Relaxed point defects in MgCdSi2P4 (I-4)

Each is one defect in a periodic cell, named by the atoms that it adds and removes. Nearby atoms may have rearranged, and its site needn't be the most stable one. Unless it was free, the lattice is the bulk crystal's, which may come from another functional.

As in place of one Si atom (AsCd6Mg6P24Si11, charge -1), relaxed in r2SCAN:
48
Lattice="-8.5529 2.851 -5.1773 -2.851 8.5529 5.1773 2.851 8.5529 -5.1773" pbc="T T T"
Mg -5.692 11.378 -10.322
Cd -5.685 8.44 -7.781
Si -2.866 11.351 -7.748
Cd -5.785 14.287 -7.643
P -4.24 10.1 -6.49
P -7.157 6.862 -6.382
P -7.157 12.51 -6.416
Si -5.612 11.352 -5.248
Mg -2.866 8.471 -5.146
Mg -8.538 8.587 -5.137
Si -5.819 5.635 -5.029
P -4.277 12.775 -4.231
P -6.9 15.683 -4.037
P 1.194 7.088 -3.884
P -1.131 9.907 -3.928
P -6.842 10.029 -3.893
P -4.6 7.136 -3.849
P -6.994 4.238 -3.729
Cd -2.833 11.394 -2.685
As -5.677 14.121 -2.669
Cd -2.827 5.698 -2.649
Si 0.026 8.511 -2.602
Si -5.709 8.607 -2.579
Cd -8.515 11.501 -2.545
P -4.212 3.96 -1.353
P -10.007 9.777 -1.35
P -1.37 1.637 -1.292
P -7.124 7.445 -1.28
P -1.409 7.371 -1.289
P -4.282 9.788 -1.272
P -1.408 13.079 -1.336
P -4.241 15.46 -1.256
P -7.232 13.042 -0.991
Mg -5.59 5.743 -0.221
Mg -0.01 11.399 -0.071
Si -2.819 2.81 -0.029
Si -8.606 8.593 -0.049
Si -2.832 8.589 -0.029
Si -2.825 14.246 -0.033
Mg -5.726 11.391 0.091
P -4.014 7.122 1.201
P -1.688 4.289 1.26
P -7.424 9.961 1.273
P -1.661 10.024 1.26
P -3.973 12.8 1.258
Si -2.863 5.719 2.541
Cd -5.696 8.537 2.555
Si -2.827 11.409 2.605

As in place of one Si atom (AsCd12Mg12P48Si23, charge +1), relaxed in r2SCAN:
96
Lattice="-5.7019 5.7019 -10.3545 -8.5529 -8.5529 -5.1773 -8.5529 8.5529 5.1773" pbc="T T T"
P -12.576 -1.444 -14.264
Cd -14.254 0.003 -12.965
P -12.803 -4.015 -11.621
P -18.515 1.682 -11.626
P -12.811 1.684 -11.644
Mg -11.368 0.035 -10.399
Si -14.231 2.872 -10.377
Si -8.55 2.856 -10.362
P -9.719 -4.303 -9.089
P -13.031 -1.435 -9.132
P -15.476 1.438 -9.133
P -9.715 1.408 -9.086
P -18.793 4.302 -9.084
P -13.081 4.292 -9.076
P -7.383 4.295 -9.084
P -15.423 7.107 -9.082
P -9.729 7.113 -9.083
As -14.254 0.001 -7.767
Si -8.549 0.002 -7.767
Cd -11.368 2.875 -7.793
Cd -5.706 2.852 -7.767
Si -19.959 5.711 -7.77
Si -14.252 5.708 -7.767
Si -8.555 5.703 -7.779
Cd -17.102 8.554 -7.77
Cd -11.411 8.552 -7.768
Cd -11.381 -2.884 -7.743
Cd -17.128 2.886 -7.743
P -9.96 -6.875 -6.454
P -9.96 -1.175 -6.458
P -7.148 1.171 -6.453
P -18.549 6.869 -6.455
P -12.85 6.873 -6.45
P -7.143 6.873 -6.469
P -15.66 10.233 -6.451
P -15.69 -1.221 -6.401
P -12.819 1.225 -6.406
P -15.659 4.542 -6.45
P -9.949 4.538 -6.446
Mg -8.547 -2.854 -5.178
Si -17.125 0.025 -5.16
Si -11.386 -0.025 -5.163
Si -5.704 0 -5.181
Mg -8.549 2.849 -5.182
Mg -2.853 2.847 -5.175
Si -17.108 5.706 -5.175
Si -11.408 5.7 -5.182
Si -5.726 5.685 -5.198
Mg -8.587 8.516 -5.215
Mg -14.255 8.555 -5.175
Si -11.407 11.406 -5.176
Mg -14.29 2.885 -5.138
P -10.238 -4.254 -3.909
P -12.571 -1.44 -3.888
P -6.872 -1.443 -3.907
P -15.94 1.443 -3.89
P -10.24 1.448 -3.911
P -4.537 1.446 -3.91
P -12.571 4.257 -3.905
P -6.877 4.264 -3.898
P -15.939 7.149 -3.905
P -10.246 7.148 -3.904
P -12.573 9.965 -3.901
Si -11.402 -2.859 -2.585
Si -5.695 -2.846 -2.599
Cd -14.257 0.002 -2.572
Cd -8.549 0 -2.591
Cd -2.854 0.003 -2.596
Si -5.703 2.849 -2.593
Si -17.107 2.857 -2.579
Si -11.409 2.85 -2.587
Cd -14.253 5.709 -2.592
Cd -8.588 5.681 -2.614
Si -11.41 8.556 -2.587
P -10.006 -1.681 -1.266
P -4.295 -1.679 -1.28
P -12.812 1.685 -1.272
P -7.111 1.687 -1.276
P -15.694 4.026 -1.279
P -10.004 4.015 -1.271
P -4.297 4.012 -1.276
P -12.808 7.385 -1.272
P -9.993 9.728 -1.284
Mg -11.409 0.008 0.005
Mg -5.701 0.003 -0.009
Mg -0.002 -0.001 -0.003
Si -2.849 2.847 -0.002
Si -14.257 2.854 -0.001
Si -8.555 2.851 0
Mg -11.412 5.698 -0.003
Mg -5.667 5.668 0.039
P -13.086 4.291 1.273
P -7.39 4.299 1.272
P -9.719 7.1 1.261
Si -8.553 5.703 2.593
P -7.147 6.87 3.903

As in place of one Si atom (AsCd12Mg12P48Si23, atomic moments summing to 0.5 μB), relaxed in r2SCAN:
96
Lattice="-5.7019 5.7019 -10.3545 -8.5529 -8.5529 -5.1773 -8.5529 8.5529 5.1773" pbc="T T T"
P -12.579 -1.445 -14.261
Cd -14.258 0.003 -12.948
P -12.811 -4.06 -11.671
P -18.518 1.692 -11.649
P -12.826 1.7 -11.643
Mg -11.386 0.02 -10.413
Si -8.566 2.845 -10.356
Si -14.273 2.891 -10.393
Mg -5.708 5.699 -10.353
Mg -11.41 5.704 -10.342
P -12.997 -1.48 -9.184
P -15.511 1.479 -9.197
P -9.721 -4.306 -9.082
P -9.73 1.399 -9.084
P -18.793 4.294 -9.099
P -13.093 4.292 -9.083
P -7.397 4.292 -9.09
P -15.427 7.097 -9.084
P -9.725 7.111 -9.078
Cd -11.389 -2.872 -7.755
As -14.263 -0.005 -7.765
Si -8.558 -0.004 -7.764
Cd -5.712 2.826 -7.808
Cd -17.121 2.869 -7.762
Cd -11.388 2.867 -7.783
Si -19.96 5.692 -7.782
Si -14.258 5.694 -7.764
Si -8.55 5.704 -7.771
Cd -17.1 8.548 -7.776
Cd -11.417 8.545 -7.766
P -7.148 1.171 -6.458
P -9.954 4.538 -6.456
P -18.546 6.855 -6.471
P -12.852 6.863 -6.451
P -7.127 6.852 -6.464
P -9.965 -6.867 -6.438
P -9.963 -1.169 -6.447
P -12.78 1.253 -6.363
P -15.661 4.525 -6.443
P -15.67 10.223 -6.439
P -15.744 -1.27 -6.337
Mg -8.556 -2.85 -5.177
Si -11.37 0.022 -5.153
Si -5.7 0.005 -5.184
Mg -8.548 2.859 -5.185
Si -17.11 5.696 -5.179
Si -11.405 5.696 -5.179
Si -5.683 5.662 -5.209
Mg -14.261 8.539 -5.178
Mg -8.573 8.529 -5.236
Si -11.409 11.397 -5.185
Mg -14.276 2.864 -5.128
P -10.237 -4.253 -3.903
P -12.562 -1.427 -3.907
P -6.867 -1.441 -3.916
P -15.957 1.427 -3.892
P -4.535 1.448 -3.903
P -10.208 1.462 -3.883
P -12.569 4.265 -3.887
P -6.873 4.263 -3.905
P -15.945 7.141 -3.902
P -10.231 7.142 -3.912
P -12.569 9.94 -3.92
Si -11.401 -2.836 -2.597
Si -5.707 -2.848 -2.597
Cd -14.26 -0.01 -2.589
Cd -8.519 0.025 -2.598
Si -17.11 2.846 -2.581
Si -11.404 2.851 -2.578
Si -5.701 2.86 -2.59
Cd -14.26 5.706 -2.581
Cd -8.58 5.68 -2.593
Si -11.396 8.551 -2.592
Cd -2.886 0.01 -2.549
P -4.319 -1.688 -1.26
P -9.993 -1.639 -1.317
P -12.819 1.677 -1.277
P -7.094 1.694 -1.262
P -15.704 4.017 -1.272
P -10.008 4.013 -1.261
P -4.299 4.025 -1.268
P -12.806 7.387 -1.276
P -9.991 9.716 -1.275
Mg -11.409 0.001 -0.008
Si -14.257 2.849 0
Si -8.558 2.846 0.004
Si -2.857 2.857 0.006
Mg -11.412 5.7 0.003
Si -8.597 8.528 0.039
Mg -11.401 11.396 -0.007
Mg -5.688 5.673 0.055
P -13.089 4.291 1.275
P -7.406 4.287 1.29
P -9.774 7.108 1.323
Si -8.572 5.699 2.603
P -7.156 6.867 3.906
